Relaxed surfaces of Tm3S4 (I4/mmm)

Miller indices refer to the conventional cell with roughly a = 5.4 Å, c = 10.7 Å. A slab's termination, or an adsorbate's site, needn't be the most stable one. Unless it was free, the lattice is the bulk crystal's, which may come from another functional.

A (100) slab (16 S and 12 Tm atoms), relaxed in r2SCAN+rVV10:
28
Lattice="5.3748 0 0 0 10.6829 0 0 0 23.3622" pbc="T T F"
S 2.687 5.341 7.287
S 2.687 0 7.645
S 0 2.724 7.587
S 0 7.959 7.587
Tm 2.687 2.586 7.752
Tm 0 5.341 7.835
Tm 2.687 8.097 7.752
Tm 2.687 0 10.314
Tm 0 2.636 10.344
S 2.687 2.698 10.324
Tm 0 8.047 10.344
S 2.687 7.985 10.324
S 0 0 10.367
S 0 5.341 10.354
S 2.687 0 13.008
S 0 2.644 13.039
Tm 2.687 2.705 13.018
Tm 0 5.341 13.048
S 2.687 5.341 12.995
S 0 8.039 13.039
Tm 2.687 7.978 13.018
Tm 2.687 0 15.527
Tm 0 2.755 15.61
Tm 0 7.928 15.61
S 0 5.341 15.717
S 2.687 2.618 15.775
S 2.687 8.065 15.775
S 0 0 16.076

A (001) slab (12 S and 9 Tm atoms), relaxed in r2SCAN+rVV10 with the first 7 atoms held:
21
Lattice="5.3748 0 0 0 5.3748 0 0 0 28.6636" pbc="T T F"
S 2.687 0 12.991
S 0 2.687 12.991
Tm 2.687 2.687 12.991
S 0 0 15.652
Tm 2.687 0 15.662
Tm 0 2.687 15.662
S 2.687 2.687 15.672
Tm 0 0 7.595
S 2.687 0 7.682
S 0 2.687 7.682
S 0 0 10.229
Tm 2.687 0 10.258
Tm 0 2.687 10.258
S 2.687 2.687 10.357
Tm 0 0 18.343
S 2.687 0 18.319
S 0 2.687 18.319
Tm 2.687 0 20.838
Tm 0 2.687 20.838
S 0 0 21.131
S 2.687 2.687 21.367
